Relaxed structures from a DFT study of these cases:
- an O vacancy with added 2 F near the interface of amorphous Al2O3 on amorphous In3GaZn2O8
- an O vacancy near the interface of amorphous Al2O3 on amorphous In3GaZn2O8

They can include metastable forms and reference structures, such as a clean host or a free molecule. Learned potentials proposed many of the starting structures, and made any amorphous part.

A periodic cell (Al52F2Ga10In30O157Zn20), relaxed in r2SCAN:
271
Lattice="11 0 0 0 11 0 0 0 26.1985" pbc="T T T"
In 8.227 3.554 0.287
O 7.439 9.499 0.328
O 5.47 7.079 0.447
In 2.516 3.784 0.579
O 10.886 10.479 0.704
Zn 3.486 0.397 0.777
Zn 6.779 0.237 0.875
O 9.359 5.146 1.007
Ga 5.709 5.249 0.999
O 6.009 3.195 1.087
In 3.419 7.416 1.095
O 1.325 7.704 1.095
In 9.268 9.261 1.224
O 3.852 5.18 1.415
In 0.098 6.161 1.545
O 9.115 2.333 1.7
Zn 1.237 9.531 1.748
O 3.202 9.681 1.661
Zn 10.918 2.818 1.776
O 3.27 2.11 1.882
O 1.09 4.275 2.22
O 9.431 7.558 2.415
O 5.701 0.172 2.474
O 0.783 1.166 2.551
O 6.552 5.692 2.666
Zn 8.471 5.737 2.665
O 8.707 10.648 2.698
In 5.299 2.215 2.777
O 3.925 7.291 3.145
Ga 10.333 0.261 3.345
Zn 4.06 5.238 3.414
Ga 2.306 1.66 3.471
In 4.23 9.55 3.511
Zn 8.793 2.773 3.563
O 0.207 9.582 3.576
O 0.533 6.647 3.708
O 7.088 2.03 3.943
O 9.45 4.552 3.997
O 6.101 8.964 4.135
O 4.674 3.596 4.189
Ga 10.14 7.868 4.164
In 7.203 10.751 4.226
O 3.42 0.423 4.282
Zn 2.309 7.222 4.313
In 0.643 4.557 4.356
In 6.394 6.94 4.534
O 9.973 1.538 4.6
O 1.742 2.717 4.884
O 2.639 5.391 4.856
O 8.511 7.201 5.018
O 2.938 8.814 5.207
Zn 1.163 9.621 5.309
In 6.263 2.925 5.647
O 6.825 5.05 5.646
O 8.712 10.194 5.691
O 10.815 8.239 5.924
O 6.235 0.543 5.981
Zn 4.214 0.553 6.048
In 8.928 5.05 6.057
In 3.113 3.995 6.235
O 0.076 4.931 6.332
O 5.159 7.008 6.26
In 9.167 1.079 6.481
Zn 1.156 1.678 6.505
O 4.45 2.436 6.596
O 8.105 2.997 6.725
O 1.174 10.742 6.842
In 8.829 8.466 6.909
Zn 0.353 6.671 7.051
In 3.879 8.322 7.124
Zn 5.862 5.556 7.307
O 10.597 2.058 7.514
O 4.255 10.361 7.62
O 2.095 2.908 7.738
O 9.327 6.489 7.653
O 1.781 7.825 7.849
In 6.398 10.805 7.993
O 4.168 4.78 8.063
O 7.125 8.79 8.076
Ga 0.921 9.533 8.182
O 8.334 0.597 8.376
In 3.972 2.59 8.699
In 7.775 2.807 8.839
O 10.167 9.21 8.793
O 5.932 1.765 8.874
O 6.822 4.862 8.887
In 0.368 3.08 9.107
Zn 8.619 5.644 9.254
O 4.345 8.097 9.257
O 9.428 3.894 9.69
Zn 2.298 7.543 9.797
O 1.777 9.712 9.823
In 3.911 10.158 9.876
O 3.225 1.132 10
In 4.843 5.221 10.045
In 6.556 8.252 10.025
In 9.266 0.084 10.146
O 6.026 10.312 10.223
Ga 10.175 8.083 10.335
O 10.817 1.4 10.386
O 1.859 3.763 10.376
O 8.515 7.239 10.418
O 0.549 6.934 10.59
Zn 1.456 0.482 10.663
O 4.643 3.268 10.705
Zn 5.956 1.616 10.891
O 7.949 1.673 10.859
O 3.216 6.328 11.036
O 6.029 6.499 11.159
O 9.872 9.542 11.517
Ga 3.013 2.759 11.559
In 9.258 2.929 11.827
In 1.452 5.33 11.822
O 3.718 9.536 12.008
Zn 7.908 6.359 12.123
O 2.094 1.309 12.314
In 4.489 7.482 12.291
O 10.87 3.998 12.372
O 7.958 4.504 12.557
O 6.268 8.602 12.596
O 5.286 1.254 12.669
Zn 5.518 10.371 12.75
O 2.917 4.095 12.839
O 10.027 1.402 13.306
Ga 9.933 8.964 13.29
O 8.708 7.564 13.471
Ga 0.845 1.436 13.61
O 0.635 8.386 13.739
In 2.469 9.465 13.66
O 0.902 5.679 13.967
O 3.423 7.51 14.007
Al 10.968 4.226 14.095
Ga 5.878 2.064 14.183
O 5.686 3.908 14.225
Al 7.545 4.201 14.248
Zn 3.851 4.503 14.363
O 7.693 2.4 14.455
In 7.131 8.493 14.542
O 6.359 10.44 14.624
O 1.356 10.969 14.597
O 0.95 2.905 14.716
O 9.421 9.914 14.812
O 9.451 4.495 14.949
Al 0.767 7.078 14.942
In 9.134 1.063 15.205
O 7.292 5.681 15.327
O 3.071 9.362 15.723
O 10.218 7.224 15.849
O 5.237 1.548 15.902
O 4.064 5.745 15.924
Al 8.986 5.931 15.922
Al 3.654 7.613 15.858
O 5.632 7.652 15.913
Al 6.151 0.041 16.245
O 1.937 6.849 16.212
O 3.015 3.512 16.309
Al 9.774 8.936 16.293
Al 1.841 10.521 16.295
Al 5.791 5.819 16.373
Al 1.239 2.646 16.46
O 8.084 8.443 16.592
O 10.406 2.052 16.672
Al 2.416 5.188 16.748
O 7.826 0.364 16.778
O 2.034 1.153 16.916
O 0.297 9.691 16.925
Al 4.539 2.821 16.964
O 0.68 4.283 17.104
O 5.742 4.134 17.209
O 5.511 9.828 17.338
Al 9.767 3.516 17.436
O 8.889 5.09 17.482
Al 6.54 8.264 17.461
O 8.039 2.814 17.827
O 6.638 6.364 17.941
O 3.903 7.73 17.896
Al 7.275 4.397 18.086
O 2.594 10.236 18.18
Al 4.117 9.415 18.331
Al 7.905 1.157 18.359
O 4.21 1.972 18.462
O 2.587 5.297 18.52
Al 2.52 1.117 18.745
Al 0.87 9.571 18.657
O 1.444 2.578 18.925
Al 2.812 6.954 19.05
Al 1.111 4.353 19.068
O 1.362 7.927 19.102
O 6.48 0.563 19.213
O 10.144 3.439 19.231
O 6.83 8.528 19.215
O 10.192 9.047 19.262
O 9.321 0.814 19.381
O 0.003 5.677 19.432
O 0.799 0.202 19.504
Al 10.865 1.818 19.551
Al 7.208 6.822 19.645
O 7.524 4.647 19.85
Al 10.691 7.379 19.827
O 8.927 6.773 19.948
Al 5.058 1.472 19.977
Al 9.399 5.005 19.978
O 4.544 9.511 20.05
Al 6.34 9.919 20.337
Al 9.48 10.276 20.28
O 3.308 0.901 20.463
O 3.423 6.765 20.726
O 5.958 6.295 20.815
O 5.918 2.784 20.963
O 1.681 4.379 21.035
O 7.98 10.091 21.09
Al 6.183 4.561 21.24
O 0.36 1.852 21.291
O 2.083 9.725 21.328
Al 0.975 0.123 21.373
O 5.547 0.343 21.442
O 0.319 7.278 21.504
Al 3.786 10.413 21.469
O 9.707 4.705 21.749
Al 2.912 5.434 21.739
Al 4.954 7.475 21.716
O 10.454 10.269 21.724
O 6.117 8.798 21.952
Al 1.294 3.019 22.134
O 4.311 4.484 22.233
Al 1.754 8.196 22.249
Al 6.464 1.625 22.287
Al 0.144 5.68 22.421
F 8.292 7.422 22.569
O 3.593 8.36 22.634
Al 7.701 9.251 22.617
O 8.162 2.086 22.779
O 7.157 4.694 22.782
Al 8.705 3.805 22.919
O 1.937 6.263 23.013
O 2.663 2.352 23.07
O 1.095 0.228 23.2
O 0.569 4.029 23.338
O 3.904 10.892 23.348
Al 4.093 3.275 23.491
O 5.246 6.654 23.468
Al 10.712 10.06 23.503
O 7.017 10.903 23.626
O 5.553 2.292 23.681
O 0.874 8.61 23.829
O 9.11 9.241 23.777
Al 2.519 0.776 23.936
O 10.508 6.329 24.002
Al 6.619 5.771 24.104
Al 9.208 7.518 24.234
Al 4.193 7.863 24.199
Al 8.338 1.015 24.253
Al 5.357 10.745 24.343
O 9.997 0.532 24.611
O 9.252 3.84 24.605
Al 1.271 6.924 24.675
O 7.579 7.082 24.897
O 5.31 9.06 24.892
Al 10.967 4.162 24.968
O 2.935 7.357 25.242
O 3.965 3.366 25.269
O 6.467 4.634 25.468
O 2.072 0.651 25.616
O 7.44 1.731 25.62
Al 5.647 2.55 25.562
O 5.094 0.743 25.824
Al 0.296 0.854 25.845
O 1.089 5.337 25.769
F 9.896 7.867 25.874
Al 6.541 8.185 25.854
O 0.448 2.697 25.991

A periodic cell (Al52F2Ga10In30O157Zn20), relaxed in r2SCAN:
271
Lattice="11 0 0 0 11 0 0 0 26.1985" pbc="T T T"
O 0.304 10.098 0.189
In 8.327 3.529 0.27
O 7.54 9.468 0.309
In 2.503 3.708 0.552
O 5.551 7.115 0.631
Zn 6.87 0.229 0.834
Zn 3.606 0.352 0.79
O 9.348 5.176 0.98
O 5.943 3.16 1.144
Ga 5.723 5.212 1.052
In 3.478 7.424 1.097
O 1.276 7.787 1.1
In 9.402 9.237 1.138
O 3.831 5.184 1.4
In 0.191 6.005 1.512
Zn 0.013 2.518 1.61
O 9.153 2.279 1.685
O 3.253 9.675 1.73
O 3.277 2.045 1.911
Zn 1.325 9.76 1.962
O 1.057 4.021 2.295
O 9.483 7.545 2.349
O 5.802 0.118 2.455
O 0.83 0.838 2.545
Zn 8.485 5.746 2.624
O 8.829 10.602 2.617
O 6.567 5.617 2.731
In 5.307 2.142 2.806
O 3.913 7.254 3.156
Zn 4.039 5.163 3.389
Ga 10.32 0.159 3.537
Ga 2.318 1.563 3.461
Zn 8.823 2.775 3.503
O 0.573 6.546 3.632
O 0.226 9.488 3.626
In 4.275 9.473 3.558
O 7.138 1.987 3.944
O 9.437 4.542 3.991
Ga 10.18 7.768 4.105
O 4.689 3.55 4.219
O 6.147 8.919 4.181
In 7.241 10.714 4.169
O 3.507 0.376 4.276
In 0.629 4.432 4.344
Zn 2.319 7.137 4.33
In 6.406 6.875 4.534
O 10.027 1.582 4.608
O 2.627 5.299 4.838
O 1.766 2.59 4.889
O 8.535 7.168 4.979
O 2.951 8.739 5.221
Zn 1.181 9.51 5.368
In 6.306 2.894 5.638
O 8.85 10.2 5.567
O 6.846 5.012 5.671
O 10.842 8.123 5.887
Zn 4.283 0.509 6.044
O 6.316 0.491 5.979
In 8.946 5.024 6.043
In 3.157 3.904 6.195
O 5.149 6.942 6.247
O 0.086 4.862 6.319
In 9.164 1.079 6.474
Zn 1.189 1.601 6.528
O 4.512 2.378 6.617
O 8.127 2.974 6.747
In 8.87 8.439 6.835
O 1.197 10.671 6.858
Zn 0.375 6.594 7.064
In 3.896 8.272 7.126
Zn 5.864 5.508 7.313
O 10.628 1.981 7.532
O 9.347 6.459 7.638
O 4.285 10.317 7.614
O 2.124 2.861 7.73
O 1.785 7.775 7.861
O 7.156 8.752 7.981
In 6.42 10.774 7.999
O 4.179 4.732 8.069
Ga 0.939 9.487 8.214
O 8.353 0.56 8.368
In 3.991 2.56 8.707
O 10.18 9.175 8.787
O 5.947 1.728 8.908
In 7.78 2.787 8.852
O 6.834 4.841 8.904
In 0.386 3.041 9.102
Zn 8.646 5.614 9.242
O 4.368 8.045 9.239
O 9.449 3.866 9.692
Zn 2.294 7.508 9.807
O 1.809 9.668 9.841
In 6.57 8.182 9.921
In 3.946 10.124 9.873
O 3.249 1.095 10.007
In 4.838 5.208 10.048
In 9.28 0.074 10.147
O 6.069 10.225 10.184
Ga 10.17 8.062 10.335
O 10.847 1.366 10.392
O 1.857 3.747 10.38
O 8.514 7.213 10.402
O 0.54 6.907 10.601
Zn 1.485 0.449 10.673
O 4.642 3.256 10.72
Zn 5.967 1.634 10.917
O 7.962 1.667 10.859
O 3.216 6.313 11.05
O 6.027 6.505 11.148
O 9.866 9.525 11.511
Ga 3.008 2.749 11.565
In 9.252 2.935 11.841
In 1.443 5.314 11.836
O 3.731 9.538 12.003
Zn 7.889 6.376 12.13
O 2.1 1.299 12.327
In 4.495 7.484 12.293
O 10.868 3.991 12.403
O 7.95 4.514 12.56
O 5.308 1.236 12.679
O 6.251 8.584 12.665
O 2.902 4.079 12.848
Zn 5.523 10.354 12.789
O 10.013 1.399 13.303
Ga 9.919 8.969 13.29
O 8.701 7.567 13.479
Ga 0.833 1.44 13.61
In 2.454 9.468 13.64
O 0.621 8.378 13.72
O 0.912 5.663 14.003
O 3.405 7.526 13.998
Al 10.96 4.219 14.129
Ga 5.888 2.058 14.195
O 5.684 3.903 14.221
Al 7.538 4.215 14.254
Zn 3.856 4.504 14.354
O 7.697 2.412 14.463
In 7.131 8.502 14.575
O 1.308 10.947 14.577
O 0.916 2.881 14.75
O 6.359 10.457 14.663
O 9.404 9.92 14.816
Al 0.746 7.087 14.936
O 9.43 4.508 14.958
In 9.135 1.077 15.216
O 7.274 5.705 15.329
O 3.058 9.384 15.71
O 10.199 7.245 15.846
Al 3.64 7.635 15.846
O 5.238 1.571 15.916
O 4.047 5.762 15.896
Al 8.97 5.949 15.925
O 5.618 7.679 15.935
O 1.915 6.882 16.211
Al 6.145 0.064 16.281
O 2.994 3.521 16.293
Al 9.757 8.951 16.301
Al 1.812 10.52 16.27
Al 5.771 5.846 16.381
Al 1.212 2.645 16.512
O 8.071 8.473 16.625
O 10.373 2.061 16.713
Al 2.367 5.19 16.685
O 7.822 0.401 16.802
O 2.04 1.14 16.883
Al 4.531 2.864 16.95
O 0.272 9.716 16.941
O 0.627 4.318 17.064
O 5.736 4.17 17.214
Al 9.768 3.566 17.445
O 5.492 9.854 17.384
O 8.878 5.135 17.494
Al 6.528 8.277 17.49
O 3.849 7.763 17.842
O 8.03 2.871 17.878
O 6.614 6.399 17.959
Al 7.26 4.455 18.12
O 2.575 10.255 18.209
Al 4.083 9.417 18.337
Al 7.909 1.208 18.372
O 4.2 2.016 18.445
O 2.547 5.31 18.437
Al 2.525 1.131 18.713
Al 0.823 9.626 18.677
O 1.411 2.578 18.809
Al 2.705 6.973 18.924
Al 1.129 4.374 19.103
O 6.473 0.588 19.208
O 10.174 3.505 19.24
O 1.313 7.996 19.151
O 6.786 8.545 19.253
O 10.162 9.119 19.313
O 9.313 0.887 19.418
O 0.788 0.226 19.563
Al 10.873 1.863 19.56
O 0.073 5.736 19.57
Al 7.205 6.821 19.687
O 7.494 4.759 19.884
O 8.935 6.813 19.931
Al 10.661 7.453 19.921
Al 5.058 1.548 19.959
Al 9.428 5.054 20.021
O 4.489 9.391 20.122
Al 6.364 9.986 20.348
Al 9.477 10.358 20.319
O 3.328 0.897 20.41
O 3.439 6.793 20.51
O 5.903 2.852 20.947
O 1.889 4.282 20.882
O 5.923 6.418 20.876
O 7.983 10.098 21.11
O 0.435 1.93 21.295
Al 6.113 4.666 21.317
Al 4.795 7.791 21.27
Al 0.961 0.217 21.449
O 5.532 0.392 21.403
Al 3.787 10.49 21.496
Al 2.958 5.504 21.601
O 2.066 9.843 21.564
O 0.106 7.485 21.653
O 9.742 4.713 21.752
O 10.42 10.45 21.786
O 6.05 8.879 21.955
Al 1.4 3.105 22.104
O 4.36 4.58 22.195
Al 6.441 1.69 22.269
Al 1.693 8.181 22.399
Al 0.156 5.795 22.519
F 8.139 7.406 22.557
O 3.608 8.268 22.587
Al 7.636 9.247 22.63
O 8.138 2.142 22.722
O 1.916 6.343 22.735
O 7.144 4.752 22.837
Al 8.707 3.863 22.917
O 2.78 2.387 22.998
O 0.71 4.117 23.307
O 3.952 10.878 23.334
O 1.004 0.448 23.473
Al 4.142 3.4 23.5
Al 10.536 10.141 23.515
O 7.023 10.957 23.595
O 5.574 2.364 23.679
O 9.056 9.16 23.752
Al 2.647 0.861 23.918
O 0.779 8.843 23.894
O 10.255 6.065 24.024
O 5.056 6.415 24.06
Al 8.292 1.129 24.226
Al 6.599 5.733 24.244
Al 9.171 7.418 24.151
Al 4.171 7.868 24.194
Al 5.404 10.714 24.346
O 9.852 0.47 24.641
O 9.315 3.662 24.57
O 5.417 9.025 24.834
Al 10.971 4.331 24.884
O 7.627 7.037 24.974
O 3.999 3.379 25.276
Al 0.489 0.817 25.408
O 2.863 8.059 25.353
O 2.3 0.707 25.607
O 7.43 1.759 25.639
Al 5.667 2.568 25.591
O 6.575 4.562 25.581
Al 1.112 8.495 25.611
F 10.171 7.866 25.744
O 5.163 0.718 25.814
O 0.48 2.571 25.867
Al 6.571 8.154 25.878
O 1.111 5.142 25.987

A periodic cell (Al52F2Ga10In30O157Zn20), relaxed in r2SCAN:
271
Lattice="11 0 0 0 11 0 0 0 26.1985" pbc="T T T"
In 8.222 3.605 0.254
O 7.405 9.602 0.368
In 2.558 3.803 0.589
O 5.455 7.172 0.561
O 1.231 7.668 0.729
O 10.846 10.509 0.728
Zn 3.453 0.403 0.793
Zn 6.761 0.322 0.909
O 9.372 5.193 0.954
Ga 5.74 5.318 0.96
O 6.003 3.233 1.06
In 3.408 7.429 1.075
In 9.216 9.298 1.264
O 3.881 5.205 1.415
In 0.126 6.121 1.543
Zn 1.2 9.489 1.642
O 3.148 9.654 1.649
O 9.082 2.385 1.686
Zn 10.923 2.757 1.717
O 3.278 2.121 1.89
O 1.083 4.229 2.227
O 9.444 7.566 2.401
O 5.668 0.207 2.499
O 0.794 1.166 2.565
Zn 8.483 5.743 2.631
O 6.566 5.7 2.666
O 8.713 10.679 2.743
In 5.317 2.27 2.767
O 3.847 7.317 3.123
Ga 10.362 0.255 3.362
Zn 4.079 5.27 3.409
Ga 2.312 1.666 3.478
In 4.211 9.547 3.504
O 0.234 9.561 3.536
Zn 8.808 2.778 3.557
O 0.577 6.663 3.63
O 7.094 2.047 3.946
O 9.464 4.569 3.978
Ga 10.163 7.865 4.141
O 6.098 8.96 4.099
O 4.684 3.627 4.197
In 7.193 10.758 4.238
O 3.38 0.396 4.299
In 0.656 4.546 4.335
Zn 2.312 7.225 4.373
In 6.435 6.947 4.535
O 9.992 1.546 4.605
O 1.761 2.721 4.895
O 2.643 5.391 4.854
O 8.538 7.214 5.015
O 2.954 8.818 5.234
Zn 1.181 9.634 5.291
O 6.85 5.058 5.647
In 6.273 2.934 5.652
O 8.721 10.197 5.697
O 10.849 8.226 5.892
O 6.234 0.537 5.983
Zn 4.218 0.55 6.046
In 8.948 5.049 6.048
In 3.124 3.996 6.234
O 5.175 7.011 6.247
O 0.092 4.946 6.301
In 9.186 1.081 6.484
Zn 1.166 1.684 6.511
O 4.46 2.434 6.592
O 8.114 2.996 6.725
O 1.151 10.744 6.833
In 8.855 8.467 6.907
Zn 0.372 6.673 7.052
In 3.903 8.322 7.135
Zn 5.877 5.562 7.303
O 10.604 2.089 7.508
O 9.352 6.488 7.648
O 4.264 10.364 7.628
O 2.109 2.909 7.745
O 1.794 7.823 7.851
In 6.413 10.803 7.995
O 4.184 4.782 8.057
O 7.141 8.786 8.073
Ga 0.936 9.532 8.178
O 8.351 0.597 8.378
In 3.986 2.586 8.699
In 7.789 2.808 8.84
O 10.183 9.199 8.786
O 5.946 1.765 8.874
O 6.837 4.865 8.883
In 0.38 3.074 9.12
Zn 8.635 5.643 9.248
O 4.361 8.093 9.261
O 9.439 3.893 9.697
Zn 2.307 7.539 9.8
O 1.791 9.71 9.819
In 3.925 10.157 9.881
O 3.239 1.132 10.01
In 4.856 5.219 10.042
In 6.571 8.251 10.026
In 9.271 0.082 10.154
O 6.041 10.31 10.219
Ga 10.187 8.079 10.334
O 10.831 1.388 10.381
O 1.872 3.759 10.382
O 8.528 7.235 10.416
O 0.56 6.929 10.594
Zn 1.47 0.474 10.673
O 4.655 3.267 10.704
Zn 5.967 1.617 10.895
O 7.96 1.672 10.862
O 3.226 6.323 11.035
O 6.04 6.496 11.158
O 9.882 9.537 11.516
Ga 3.026 2.752 11.563
In 9.262 2.927 11.839
In 1.463 5.322 11.829
O 3.723 9.53 12.01
Zn 7.918 6.352 12.121
O 2.102 1.305 12.323
In 4.499 7.475 12.292
O 10.881 3.987 12.378
O 7.957 4.498 12.558
O 6.274 8.603 12.592
O 5.293 1.252 12.671
O 2.929 4.088 12.843
Zn 5.517 10.368 12.76
O 10.034 1.399 13.313
Ga 9.938 8.961 13.292
O 8.709 7.562 13.467
Ga 0.853 1.428 13.622
O 0.638 8.371 13.736
In 2.473 9.449 13.662
O 0.913 5.666 13.973
O 3.433 7.497 14.009
Al 10.977 4.213 14.103
Ga 5.879 2.061 14.19
O 5.688 3.904 14.234
Al 7.548 4.195 14.251
Zn 3.852 4.501 14.373
O 7.696 2.393 14.453
In 7.13 8.482 14.543
O 6.345 10.423 14.632
O 1.353 10.948 14.597
O 0.955 2.893 14.733
O 9.427 9.911 14.815
O 9.452 4.491 14.94
Al 0.768 7.067 14.943
In 9.14 1.064 15.214
O 7.293 5.674 15.332
O 3.072 9.347 15.726
O 10.218 7.215 15.843
O 5.237 1.542 15.908
O 4.063 5.733 15.935
Al 8.989 5.92 15.921
Al 3.655 7.6 15.865
O 5.633 7.639 15.921
O 1.936 6.843 16.215
Al 6.143 0.03 16.252
O 3.01 3.503 16.328
Al 9.776 8.925 16.292
Al 1.837 10.499 16.296
Al 5.794 5.804 16.384
Al 1.239 2.635 16.486
O 8.085 8.435 16.587
O 10.405 2.05 16.684
O 7.819 0.359 16.776
Al 2.405 5.179 16.759
O 2.029 1.129 16.913
O 0.298 9.669 16.935
Al 4.536 2.813 16.974
O 0.67 4.282 17.111
O 5.745 4.125 17.227
O 5.509 9.813 17.349
Al 9.782 3.523 17.455
O 8.893 5.091 17.483
Al 6.547 8.251 17.461
O 8.05 2.812 17.829
O 3.897 7.716 17.902
O 6.648 6.358 17.951
Al 7.288 4.391 18.099
O 2.591 10.213 18.189
Al 4.115 9.396 18.343
Al 7.902 1.157 18.353
O 4.193 1.944 18.458
O 2.577 5.295 18.526
Al 2.51 1.09 18.744
Al 0.864 9.551 18.67
O 1.437 2.56 18.899
Al 1.112 4.348 19.102
Al 2.812 6.946 19.066
O 6.466 0.554 19.199
O 1.363 7.923 19.16
O 6.864 8.525 19.21
O 10.156 3.442 19.253
O 10.178 9.028 19.269
O 9.331 0.813 19.353
O 0.8 0.182 19.519
O 0 5.684 19.465
Al 10.871 1.81 19.552
Al 7.221 6.813 19.655
O 7.543 4.624 19.862
Al 10.686 7.378 19.89
Al 5.032 1.435 19.967
Al 9.412 4.997 20.038
O 8.92 6.771 20.049
O 4.56 9.478 20.067
Al 6.353 9.92 20.299
Al 9.479 10.284 20.263
O 3.31 0.852 20.462
O 3.449 6.756 20.725
O 5.969 6.263 20.802
O 5.871 2.761 20.918
O 1.73 4.338 20.997
O 7.964 10.208 21.072
Al 6.144 4.528 21.235
O 0.371 1.851 21.293
Al 0.967 0.116 21.396
O 2.066 9.705 21.392
O 5.556 0.311 21.463
Al 3.775 10.364 21.496
O 0.26 7.302 21.586
Al 2.906 5.432 21.734
Al 4.996 7.452 21.707
O 10.441 10.272 21.71
O 9.747 4.679 21.794
O 6.238 8.721 21.919
Al 1.297 3.033 22.131
O 4.302 4.475 22.227
Al 6.438 1.664 22.251
Al 1.773 8.152 22.318
Al 0.151 5.729 22.547
O 3.667 8.384 22.618
Al 7.624 9.49 22.632
O 8.154 2.037 22.758
O 7.05 4.493 22.78
Al 8.675 3.778 22.893
O 1.959 6.306 22.989
F 8.28 6.553 23.011
O 2.654 2.338 23.075
O 1.032 0.232 23.237
O 0.628 4.064 23.353
O 5.346 6.67 23.444
O 3.879 10.89 23.362
Al 4.088 3.27 23.487
O 9.07 8.989 23.514
Al 10.669 9.97 23.466
O 5.52 2.227 23.679
O 7.017 10.879 23.689
Al 2.485 0.764 23.936
O 0.899 8.629 23.892
Al 6.806 5.847 24.018
O 10.598 6.328 24.199
Al 4.268 7.847 24.175
Al 8.315 1.038 24.263
Al 9.164 7.415 24.345
Al 5.318 10.786 24.375
O 9.903 0.356 24.597
O 9.26 3.831 24.565
Al 1.263 7.046 24.927
O 5.3 9.094 24.907
Al 10.982 4.159 24.97
O 7.558 7.16 25.108
O 3.029 7.307 25.216
O 3.987 3.385 25.262
O 6.537 4.726 25.454
O 2.053 0.623 25.621
O 7.424 1.765 25.612
Al 5.637 2.559 25.559
Al 0.259 0.798 25.773
O 1.164 5.231 25.836
F 9.867 8.067 25.842
O 5.074 0.768 25.858
O 0.35 2.62 25.931
Al 6.505 8.268 25.94
